Relaxed structures from a DFT study of an O vacancy near the interface of amorphous Al2O3 on amorphous In3GaZn2O8

They can include metastable forms and reference structures, such as a clean host or a free molecule. Learned potentials proposed many of the starting structures, and made any amorphous part.

A reaction's end (Al52Ga10H2In30O157Zn20, charge +2), relaxed in r2SCAN:
271
Lattice="11 0 0 0 11 0 0 0 26.1985" pbc="T T T"
O 0.333 10.054 0.213
O 7.545 9.466 0.252
In 8.24 3.511 0.41
In 2.558 3.736 0.646
O 5.537 7.139 0.604
Zn 6.949 0.233 0.819
Zn 3.605 0.328 0.777
O 9.223 5.178 1.008
Ga 5.731 5.258 1.05
In 3.469 7.439 1.111
In 9.402 9.1 1.083
O 5.985 3.19 1.159
O 1.321 7.722 1.171
O 3.856 5.203 1.426
In 0.092 6.018 1.421
Zn 0.055 2.42 1.627
O 9.189 2.225 1.711
O 3.279 9.662 1.739
O 3.302 2.027 1.915
Zn 1.344 9.705 1.957
O 1.043 3.973 2.277
O 5.855 0.101 2.438
O 9.448 7.484 2.41
O 0.869 0.782 2.559
O 8.855 10.516 2.573
Zn 8.456 5.728 2.711
In 5.336 2.114 2.796
O 6.523 5.623 2.764
O 3.961 7.248 3.171
Zn 4.127 5.173 3.42
Ga 10.329 0.097 3.499
Ga 2.344 1.527 3.464
Zn 8.879 2.73 3.527
O 0.572 6.5 3.628
O 0.239 9.434 3.625
In 4.302 9.454 3.559
O 7.172 1.966 3.935
O 9.443 4.506 4.014
Ga 10.2 7.731 4.115
In 7.274 10.694 4.14
O 4.704 3.509 4.228
O 6.156 8.923 4.242
O 3.555 0.364 4.278
In 0.648 4.425 4.325
Zn 2.32 7.109 4.269
O 10.06 1.507 4.608
In 6.406 6.879 4.569
O 2.655 5.282 4.835
O 1.779 2.56 4.886
O 8.54 7.122 5.012
O 2.959 8.701 5.207
Zn 1.194 9.483 5.34
In 6.342 2.868 5.626
O 8.85 10.166 5.572
O 6.85 4.979 5.702
O 10.857 8.098 5.903
Zn 4.323 0.503 6.035
O 6.357 0.502 5.985
In 8.957 5.013 6.047
In 3.178 3.843 6.142
O 0.097 4.804 6.335
O 5.171 6.911 6.285
In 9.169 1.046 6.463
Zn 1.204 1.549 6.505
O 4.554 2.366 6.646
O 8.168 2.953 6.764
In 8.877 8.411 6.816
O 1.292 10.621 6.841
Zn 0.396 6.55 7.045
In 3.869 8.231 7.09
Zn 5.854 5.451 7.33
O 10.67 1.795 7.6
O 9.365 6.448 7.649
O 4.323 10.288 7.609
O 2.138 2.839 7.71
O 1.78 7.738 7.877
O 7.164 8.765 7.963
In 6.433 10.777 7.991
O 4.185 4.707 8.133
Ga 0.925 9.451 8.177
O 8.343 0.558 8.377
In 4.009 2.568 8.711
In 7.784 2.766 8.848
O 10.172 9.179 8.795
O 5.944 1.692 8.979
In 0.409 3.041 9.035
O 6.838 4.837 8.962
Zn 8.674 5.59 9.229
O 4.347 7.985 9.206
O 9.484 3.851 9.67
Zn 2.299 7.481 9.81
In 6.544 8.074 9.805
O 1.788 9.685 9.807
In 3.906 10.112 9.769
O 3.248 1.112 10.024
In 9.326 0.075 10.111
In 4.846 5.222 10.086
Ga 10.165 8.047 10.329
O 6.034 10.092 10.268
O 1.841 3.715 10.394
O 8.513 7.182 10.406
O 10.84 1.423 10.46
Zn 1.466 0.457 10.627
O 0.553 6.916 10.639
O 4.651 3.27 10.782
O 7.989 1.676 10.872
Zn 6.022 1.833 10.999
O 3.22 6.308 11.117
O 6.017 6.55 11.223
Ga 2.992 2.702 11.543
O 9.862 9.528 11.501
In 9.346 2.934 11.775
In 1.454 5.291 11.841
O 3.703 9.502 11.892
Zn 7.912 6.306 12.113
O 2.143 1.198 12.349
Zn 5.621 10.32 12.267
In 4.462 7.501 12.353
O 10.859 4.066 12.46
O 7.966 4.448 12.595
O 5.464 1.129 12.729
O 2.87 4 12.867
O 6.139 8.636 12.906
O 10.057 1.415 13.304
Ga 9.904 8.983 13.271
O 8.71 7.558 13.448
In 2.424 9.587 13.502
Ga 0.875 1.447 13.609
O 0.616 8.424 13.716
O 0.987 5.653 14.111
O 3.349 7.735 14.066
Al 10.996 4.228 14.188
Ga 5.915 1.973 14.27
O 5.695 3.818 14.257
Al 7.54 4.159 14.285
Zn 3.842 4.375 14.381
O 7.695 2.352 14.638
In 7.181 8.402 14.628
O 1.307 10.932 14.609
O 0.936 2.857 14.767
O 9.37 9.936 14.82
Al 0.757 7.137 14.929
O 9.441 4.455 15.018
O 6.418 10.458 15.062
In 9.283 1.126 15.227
O 7.275 5.726 15.313
O 3.422 9.779 15.66
H 7.103 10.74 15.7
O 4.946 1.483 15.836
O 4.046 5.798 15.842
O 10.18 7.255 15.835
Al 8.981 5.925 15.932
Al 3.681 7.642 15.863
O 5.608 7.726 15.965
Al 4.915 10.709 16.039
O 1.936 7.03 16.22
O 2.987 3.584 16.284
Al 9.776 8.961 16.31
Al 1.844 10.572 16.292
Al 5.765 5.852 16.389
Al 1.26 2.682 16.544
O 10.442 2.057 16.742
Al 2.326 5.264 16.653
O 8.062 8.579 16.658
H 8.21 0.387 16.842
O 2.111 1.176 16.885
Al 4.487 2.863 16.95
O 0.325 9.705 16.907
O 0.614 4.368 16.984
O 5.729 4.154 17.174
Al 9.791 3.59 17.389
O 8.853 5.135 17.504
Al 6.513 8.327 17.52
O 5.389 9.864 17.499
O 8.026 2.829 17.763
O 6.596 6.425 17.941
O 3.816 7.753 17.858
Al 7.25 4.408 18.099
O 2.58 10.233 18.166
Al 7.924 1.208 18.364
O 2.518 5.324 18.411
O 4.214 2.027 18.452
Al 4.036 9.354 18.497
Al 2.53 1.145 18.744
Al 0.825 9.628 18.678
O 1.425 2.616 18.76
Al 2.686 6.955 18.974
Al 1.105 4.401 19.109
O 6.5 0.583 19.156
O 10.177 3.502 19.173
O 1.321 8.017 19.179
O 6.795 8.555 19.263
O 10.14 9.116 19.257
O 9.335 0.877 19.367
O 0.017 5.771 19.435
O 0.821 0.242 19.524
Al 10.883 1.867 19.523
Al 7.183 6.807 19.682
O 7.484 4.739 19.839
Al 10.638 7.454 19.918
Al 5.09 1.542 19.965
Al 9.411 5.051 19.962
O 8.897 6.823 20.016
O 4.503 9.342 20.213
Al 6.369 9.988 20.336
Al 9.455 10.351 20.284
O 3.359 0.871 20.387
O 3.417 6.784 20.561
O 1.822 4.325 20.892
O 5.912 6.391 20.865
O 5.913 2.836 20.96
O 7.96 10.214 21.099
O 0.437 1.922 21.251
Al 6.108 4.638 21.329
O 5.561 0.371 21.379
Al 4.815 7.752 21.361
Al 0.942 0.211 21.483
O 2.055 9.838 21.538
Al 3.774 10.489 21.521
O 9.82 4.647 21.631
O 0.119 7.446 21.628
Al 2.922 5.504 21.662
O 10.406 10.412 21.737
O 6.161 8.786 21.988
Al 1.35 3.111 22.095
O 4.34 4.571 22.2
Al 6.5 1.681 22.318
Al 1.673 8.17 22.404
Al 0.081 5.771 22.539
O 3.59 8.294 22.604
O 8.16 2.29 22.693
Al 7.537 9.576 22.694
O 7.161 4.855 22.823
O 1.857 6.314 22.807
O 2.743 2.419 22.997
Al 8.799 4.099 22.982
O 0.615 4.057 23.336
O 3.964 10.93 23.308
O 1.001 0.436 23.422
Al 10.428 10.003 23.442
Al 4.123 3.4 23.517
O 8.963 8.9 23.492
O 6.997 0.086 23.574
O 5.567 2.39 23.687
O 9.78 5.881 23.773
Al 2.63 0.874 23.894
O 0.725 8.816 23.87
O 4.977 6.443 24.022
Al 6.517 5.757 24.232
Al 4.106 7.901 24.23
Al 8.54 1.521 24.275
Al 9.21 7.372 24.438
Al 5.389 10.798 24.372
O 9.82 0.325 24.575
O 9.324 3.352 24.606
O 7.513 7.109 24.849
O 5.347 9.092 24.833
Al 0.052 3.846 24.974
O 3.981 3.38 25.298
Al 0.51 0.599 25.381
O 2.779 8.02 25.358
O 2.327 0.602 25.565
Al 5.668 2.587 25.595
O 6.551 4.59 25.566
Al 0.99 8.395 25.634
O 7.442 1.781 25.659
O 5.169 0.765 25.845
O 10.239 7.75 25.811
Al 6.515 8.206 25.84
O 0.449 2.328 25.865
O 1.001 4.951 25.972

A reaction's end (Al52Ga10H2In30O157Zn20, charge +2), relaxed in r2SCAN:
271
Lattice="11 0 0 0 11 0 0 0 26.1985" pbc="T T T"
O 0.328 10.046 0.225
O 7.536 9.453 0.269
In 8.214 3.513 0.406
O 5.42 7.108 0.379
In 2.546 3.709 0.629
Zn 3.617 0.314 0.75
Zn 6.928 0.234 0.782
O 9.172 5.198 0.97
Ga 5.694 5.266 0.984
O 6.018 3.221 1.113
In 3.425 7.43 1.125
In 9.398 9.1 1.105
O 1.297 7.715 1.174
O 3.834 5.19 1.405
In 0.065 6.005 1.43
Zn 0.053 2.385 1.641
O 9.185 2.231 1.688
O 3.273 9.657 1.73
O 3.301 2.015 1.889
Zn 1.34 9.719 1.972
O 1.025 3.958 2.273
O 5.855 0.12 2.404
O 9.449 7.469 2.412
O 0.874 0.773 2.584
O 8.864 10.519 2.584
O 6.494 5.704 2.674
Zn 8.431 5.726 2.7
In 5.351 2.128 2.758
O 3.963 7.247 3.159
Zn 4.134 5.17 3.408
Ga 10.327 0.082 3.546
Ga 2.357 1.538 3.47
Zn 8.884 2.731 3.516
O 0.575 6.495 3.623
O 0.242 9.424 3.633
In 4.286 9.463 3.561
O 7.172 1.973 3.918
O 9.429 4.518 3.994
Ga 10.201 7.721 4.12
In 7.271 10.715 4.138
O 4.722 3.506 4.182
O 6.155 8.942 4.205
O 3.57 0.373 4.273
In 0.649 4.42 4.321
Zn 2.322 7.105 4.28
O 10.055 1.526 4.609
In 6.405 6.899 4.552
O 2.667 5.277 4.82
O 1.788 2.57 4.891
O 8.532 7.141 5.007
O 2.949 8.706 5.2
Zn 1.186 9.483 5.367
In 6.329 2.878 5.611
O 8.867 10.193 5.559
O 6.843 4.996 5.657
O 10.846 8.1 5.903
Zn 4.331 0.517 6.039
O 6.373 0.523 5.993
In 8.95 5.021 6.042
In 3.157 3.883 6.189
O 0.094 4.837 6.312
O 5.166 6.925 6.258
In 9.159 1.072 6.476
Zn 1.191 1.583 6.525
O 4.54 2.385 6.631
O 8.14 2.982 6.764
In 8.877 8.433 6.821
O 1.228 10.65 6.85
Zn 0.383 6.567 7.063
In 3.875 8.242 7.09
Zn 5.867 5.471 7.307
O 10.64 1.918 7.566
O 9.351 6.455 7.648
O 4.332 10.29 7.594
O 2.131 2.855 7.738
O 1.771 7.767 7.872
O 7.169 8.793 7.962
In 6.434 10.804 8.015
O 4.187 4.718 8.094
Ga 0.91 9.481 8.203
O 8.352 0.586 8.398
In 4.013 2.565 8.716
O 10.158 9.2 8.812
In 7.788 2.799 8.861
O 5.957 1.724 8.994
O 6.826 4.881 8.951
In 0.403 3.059 9.078
Zn 8.669 5.622 9.25
O 4.381 7.982 9.185
O 9.468 3.881 9.707
Zn 2.252 7.518 9.813
In 6.551 8.096 9.811
O 1.783 9.679 9.826
In 3.908 10.087 9.779
O 3.276 1.069 9.959
In 4.816 5.274 10.052
In 9.316 0.112 10.155
O 6.027 10.106 10.284
O 10.874 1.413 10.437
O 1.823 3.813 10.402
O 8.497 7.208 10.432
Ga 10.136 8.097 10.364
O 0.508 6.95 10.646
Zn 1.529 0.494 10.654
O 4.628 3.31 10.77
O 7.983 1.721 10.897
Zn 5.995 1.847 11.021
O 3.195 6.346 11.059
O 6.012 6.567 11.232
O 9.816 9.557 11.543
Ga 2.975 2.87 11.584
In 9.323 2.971 11.827
In 1.405 5.388 11.874
O 3.666 9.507 11.936
Zn 7.891 6.386 12.172
O 2.194 1.349 12.316
In 4.45 7.494 12.344
Zn 5.537 10.345 12.304
O 10.886 4.024 12.492
O 8.026 4.538 12.697
O 5.495 1.153 12.764
O 2.875 4.161 12.892
O 6.095 8.682 12.955
O 10.121 1.436 13.29
Ga 9.877 9.037 13.331
O 8.643 7.64 13.522
Ga 0.95 1.496 13.609
In 2.473 9.5 13.652
O 0.582 8.475 13.78
O 0.868 5.747 14.024
O 3.338 7.541 14.034
Al 0.024 4.252 14.216
Ga 5.94 1.928 14.34
O 5.663 3.789 14.263
Al 7.444 4.161 14.309
Zn 3.842 4.44 14.426
O 1.363 0 14.602
O 7.743 2.385 14.604
In 7.084 8.474 14.694
O 0.97 2.891 14.808
O 9.345 10.028 14.873
Al 0.739 7.163 14.969
In 9.416 1.261 15.229
O 9.594 4.438 15.266
O 6.648 10.651 15.277
H 7.616 10.682 15.251
O 7.299 5.657 15.388
O 3.093 9.405 15.736
O 4.041 5.782 15.916
O 10.164 7.317 15.854
Al 3.605 7.647 15.884
O 5.134 1.599 16.01
Al 8.994 5.982 15.988
O 5.605 7.68 15.999
O 3.008 3.575 16.334
O 1.898 6.923 16.25
Al 9.757 9.009 16.349
Al 1.851 10.533 16.303
Al 5.748 5.847 16.429
Al 1.323 2.664 16.588
O 8.045 8.592 16.701
H 8.395 0.472 16.843
O 10.515 2.088 16.814
Al 2.375 5.255 16.759
Al 5.938 0.28 16.865
O 2.122 1.138 16.924
Al 4.499 2.925 17.044
O 0.296 9.731 16.956
O 0.704 4.372 17.074
Al 9.895 3.744 17.271
O 5.741 4.182 17.253
O 5.41 9.784 17.544
O 8.168 3.005 17.557
O 8.953 5.299 17.61
Al 6.497 8.261 17.552
O 3.838 7.688 17.934
O 6.633 6.389 17.964
Al 7.323 4.497 18.06
Al 8.132 1.426 18.223
O 2.566 10.222 18.249
O 6.467 0.975 18.461
O 4.119 2.066 18.515
O 2.584 5.306 18.52
Al 4.016 9.32 18.48
Al 0.846 9.601 18.71
Al 2.514 1.102 18.78
O 1.444 2.595 18.818
O 10.19 3.519 19.136
Al 1.129 4.385 19.13
Al 2.759 6.934 19.116
O 1.363 7.992 19.257
O 6.775 8.464 19.291
O 10.163 9.095 19.285
O 9.28 0.922 19.428
O 0.762 0.242 19.543
Al 10.873 1.892 19.507
O 0.067 5.766 19.492
Al 7.21 6.757 19.708
O 7.521 4.69 19.83
Al 5.077 1.535 19.92
Al 9.447 5.037 19.936
Al 10.651 7.438 19.947
O 8.915 6.8 20.058
O 4.479 9.328 20.207
Al 9.418 10.335 20.261
O 3.389 0.774 20.438
Al 6.276 9.67 20.504
O 3.471 6.728 20.729
O 5.904 2.823 20.929
O 1.807 4.29 20.939
O 5.973 6.318 20.907
O 7.952 9.971 21.041
O 5.886 0.383 21.057
O 0.367 1.926 21.261
Al 6.173 4.574 21.285
Al 0.841 0.214 21.462
O 1.863 9.77 21.486
Al 3.583 10.247 21.485
O 9.833 4.63 21.628
Al 2.894 5.426 21.738
O 0.07 7.422 21.678
Al 4.875 7.448 21.779
O 10.29 10.465 21.767
Al 1.3 3.08 22.112
O 6.132 8.733 22.091
Al 6.577 1.639 22.22
O 4.342 4.524 22.265
Al 1.6 8.14 22.421
Al 0.058 5.749 22.545
O 3.506 8.457 22.616
O 8.191 2.306 22.679
Al 7.581 9.537 22.703
O 7.164 4.827 22.812
O 1.839 6.308 22.85
O 2.696 2.37 22.984
Al 8.82 4.123 22.995
O 4.012 10.955 23.156
O 0.981 0.394 23.395
O 0.604 4.046 23.361
O 7.023 0.073 23.489
Al 4.119 3.276 23.474
O 8.973 8.889 23.544
Al 10.419 10.011 23.455
O 5.56 2.254 23.625
O 5.038 6.71 23.567
Al 2.628 0.802 23.817
O 9.732 5.849 23.776
O 0.7 8.811 23.895
Al 6.454 5.803 24.125
Al 4.07 8.053 24.24
Al 8.58 1.555 24.264
Al 5.405 10.897 24.286
Al 9.188 7.345 24.458
O 9.83 0.338 24.597
O 9.338 3.336 24.625
O 7.457 7.125 24.801
O 5.33 9.19 24.83
Al 0.063 3.82 24.997
O 3.975 3.338 25.254
Al 0.537 0.575 25.38
O 2.758 8 25.361
O 2.36 0.504 25.494
O 6.412 4.626 25.451
O 7.435 1.795 25.616
Al 5.669 2.595 25.551
Al 0.961 8.384 25.649
O 5.173 0.781 25.816
O 10.214 7.728 25.829
Al 6.492 8.248 25.803
O 0.52 2.306 25.876
O 0.987 4.948 25.984

A reaction's end (Al52Ga10H2In30O157Zn20, charge +2), relaxed in r2SCAN:
271
Lattice="11 0 0 0 11 0 0 0 26.1985" pbc="T T T"
O 0.297 10.045 0.219
O 7.52 9.461 0.286
In 8.212 3.527 0.397
O 5.423 7.109 0.39
In 2.518 3.742 0.647
Zn 6.916 0.241 0.815
Zn 3.574 0.345 0.778
O 9.158 5.21 0.976
Ga 5.685 5.276 0.998
O 5.995 3.249 1.139
In 3.42 7.447 1.113
In 9.389 9.099 1.092
O 1.289 7.724 1.151
O 3.82 5.213 1.417
In 0.05 6.021 1.419
Zn 0.029 2.413 1.64
O 9.161 2.243 1.699
O 3.26 9.669 1.731
O 3.294 2.045 1.916
Zn 1.325 9.712 1.956
O 1.005 3.984 2.265
O 5.839 0.128 2.438
O 9.448 7.479 2.413
O 0.862 0.787 2.561
O 8.854 10.52 2.578
O 6.487 5.716 2.692
Zn 8.426 5.732 2.708
In 5.339 2.145 2.778
O 3.948 7.273 3.151
Zn 4.138 5.199 3.411
Ga 10.324 0.091 3.518
Ga 2.341 1.533 3.47
Zn 8.876 2.741 3.525
O 0.576 6.512 3.618
O 0.244 9.436 3.633
In 4.285 9.468 3.559
O 7.165 1.979 3.926
O 9.433 4.526 3.998
Ga 10.204 7.734 4.122
In 7.272 10.711 4.143
O 4.721 3.536 4.206
O 6.154 8.94 4.206
O 3.54 0.365 4.288
In 0.65 4.439 4.318
Zn 2.319 7.122 4.282
O 10.05 1.519 4.597
In 6.419 6.907 4.564
O 2.663 5.292 4.819
O 1.781 2.58 4.88
O 8.545 7.144 5.015
O 2.959 8.708 5.22
Zn 1.196 9.494 5.362
In 6.342 2.883 5.62
O 8.864 10.175 5.567
O 6.861 4.999 5.663
O 10.862 8.104 5.909
Zn 4.342 0.498 6.039
O 6.374 0.502 5.994
In 8.964 5.021 6.049
In 3.181 3.871 6.15
O 0.104 4.836 6.315
O 5.18 6.93 6.268
In 9.177 1.056 6.465
Zn 1.209 1.576 6.511
O 4.553 2.372 6.617
O 8.159 2.969 6.749
In 8.89 8.423 6.834
O 1.23 10.646 6.859
Zn 0.401 6.564 7.061
In 3.882 8.232 7.109
Zn 5.884 5.475 7.309
O 10.652 1.935 7.532
O 4.338 10.285 7.609
O 2.158 2.85 7.715
O 9.372 6.451 7.659
O 1.789 7.746 7.89
O 7.187 8.759 7.995
In 6.459 10.775 8.011
O 4.199 4.721 8.083
Ga 0.931 9.456 8.198
O 8.381 0.563 8.387
In 4.042 2.57 8.691
In 7.817 2.784 8.839
O 10.184 9.173 8.823
O 6.853 4.851 8.931
O 5.981 1.712 8.959
In 0.429 3.059 9.041
O 4.375 7.974 9.218
Zn 8.666 5.621 9.251
O 9.497 3.882 9.69
Zn 2.303 7.507 9.841
O 1.817 9.68 9.815
In 3.938 10.11 9.785
In 6.575 8.099 9.87
O 3.282 1.111 9.99
In 4.836 5.257 10.04
In 9.336 0.092 10.15
O 6.055 10.123 10.251
O 10.886 1.413 10.393
O 1.841 3.727 10.416
Ga 10.174 8.052 10.36
O 8.527 7.181 10.469
Zn 1.51 0.471 10.611
O 4.663 3.301 10.732
O 0.567 6.932 10.679
O 8.02 1.712 10.875
Zn 6.037 1.843 10.979
O 3.228 6.312 11.12
O 6.031 6.508 11.218
Ga 3.042 2.721 11.534
O 9.871 9.532 11.535
In 9.351 3.002 11.774
In 1.476 5.296 11.871
O 3.714 9.482 11.904
Zn 7.884 6.357 12.214
O 2.22 1.199 12.323
Zn 5.607 10.33 12.326
In 4.497 7.482 12.359
O 10.846 4.121 12.511
O 5.434 1.162 12.659
O 7.98 4.474 12.684
O 6.227 8.605 12.774
O 2.877 3.988 12.881
O 10.168 1.41 13.171
Ga 9.917 8.974 13.3
In 2.445 9.552 13.526
Ga 0.975 1.455 13.585
O 8.674 7.613 13.557
O 0.617 8.412 13.772
O 3.386 7.718 14.065
Al 0.039 4.224 14.239
O 1.03 5.643 14.16
Ga 5.97 1.69 14.338
O 5.653 3.6 14.292
Al 7.388 4.052 14.286
Zn 3.851 4.234 14.43
O 7.739 2.276 14.626
In 7.147 8.702 14.613
O 1.34 10.933 14.607
O 0.956 2.825 14.791
O 6.248 10.611 14.815
O 9.395 9.988 14.852
Al 0.764 7.119 14.98
In 9.411 1.159 15.063
O 9.568 4.365 15.222
O 7.262 5.567 15.343
O 3.411 9.724 15.697
O 4.054 5.786 15.844
O 4.899 1.457 15.922
Al 8.952 5.894 15.935
O 10.175 7.219 15.864
Al 3.704 7.645 15.867
O 5.648 7.713 15.93
Al 4.95 10.679 15.984
O 1.963 7.036 16.247
O 2.995 3.568 16.325
Al 9.789 8.93 16.312
Al 1.853 10.544 16.309
Al 5.763 5.839 16.389
Al 1.286 2.661 16.576
O 10.406 1.998 16.723
Al 2.384 5.276 16.683
O 8.068 8.616 16.651
O 2.09 1.145 16.916
O 0.335 9.664 16.919
Al 4.479 2.822 17.017
O 0.655 4.343 17.035
H 7.762 0.04 17.052
H 8.472 0.234 17.226
O 5.682 4.152 17.227
Al 9.791 3.608 17.265
O 5.439 9.855 17.45
O 8.837 5.136 17.539
Al 6.522 8.319 17.5
O 7.953 2.794 17.719
O 6.607 6.413 17.942
O 3.87 7.745 17.884
Al 7.233 4.415 18.082
O 2.577 10.207 18.187
O 2.556 5.344 18.45
O 4.149 2.008 18.537
Al 4.078 9.373 18.469
Al 0.849 9.582 18.697
Al 2.49 1.107 18.783
Al 7.804 1.453 18.761
O 1.406 2.602 18.77
O 10.11 3.458 19.101
Al 1.12 4.401 19.065
Al 2.784 6.963 19.061
O 6.405 0.602 19.226
O 1.351 7.968 19.218
O 6.798 8.562 19.25
O 10.149 9.083 19.265
O 9.289 0.883 19.434
O 0.005 5.729 19.424
O 0.774 0.234 19.492
Al 10.857 1.872 19.502
Al 7.173 6.845 19.671
O 7.489 4.617 19.836
Al 9.395 5.001 19.912
Al 10.635 7.407 19.904
O 8.882 6.778 19.99
Al 4.964 1.486 20.068
O 4.495 9.45 20.158
Al 9.421 10.306 20.284
Al 6.283 9.929 20.38
O 3.247 0.841 20.493
O 3.496 6.751 20.671
O 1.802 4.304 20.892
O 5.982 6.317 20.874
O 5.891 2.789 20.977
O 7.913 10.207 21.087
O 0.386 1.915 21.239
Al 6.172 4.569 21.279
Al 0.912 0.208 21.438
O 5.523 0.346 21.457
O 1.939 9.78 21.487
O 9.808 4.619 21.603
O 0.076 7.41 21.625
Al 3.694 10.327 21.562
Al 2.9 5.451 21.683
O 10.363 10.424 21.731
Al 4.921 7.478 21.756
O 6.168 8.756 21.994
Al 1.301 3.096 22.084
O 4.323 4.531 22.248
Al 6.485 1.644 22.331
Al 1.619 8.159 22.381
Al 0.054 5.756 22.518
O 3.554 8.455 22.59
O 8.137 2.287 22.69
Al 7.531 9.588 22.697
O 7.154 4.829 22.806
O 1.849 6.321 22.804
O 2.672 2.396 23.01
Al 8.798 4.103 22.976
O 0.587 4.061 23.331
O 3.904 10.919 23.34
O 0.948 0.4 23.415
Al 10.428 10.03 23.437
Al 4.078 3.327 23.509
O 8.954 8.916 23.495
O 7.007 0.094 23.596
O 5.066 6.717 23.552
O 5.517 2.312 23.699
O 9.736 5.875 23.744
Al 2.564 0.85 23.893
O 0.691 8.799 23.864
Al 6.467 5.807 24.129
Al 4.077 8.051 24.221
Al 8.511 1.519 24.274
Al 9.187 7.375 24.416
Al 5.362 10.889 24.361
O 9.79 0.332 24.596
O 9.303 3.356 24.605
O 7.469 7.129 24.805
O 5.337 9.172 24.841
Al 0.029 3.846 24.972
O 3.936 3.38 25.289
O 2.758 8.005 25.34
Al 0.466 0.6 25.409
O 6.401 4.634 25.461
O 2.28 0.594 25.572
Al 5.638 2.622 25.588
Al 0.951 8.384 25.622
O 7.409 1.811 25.651
O 10.201 7.74 25.804
Al 6.5 8.241 25.811
O 5.146 0.8 25.873
O 0.428 2.336 25.872
O 0.964 4.964 25.965
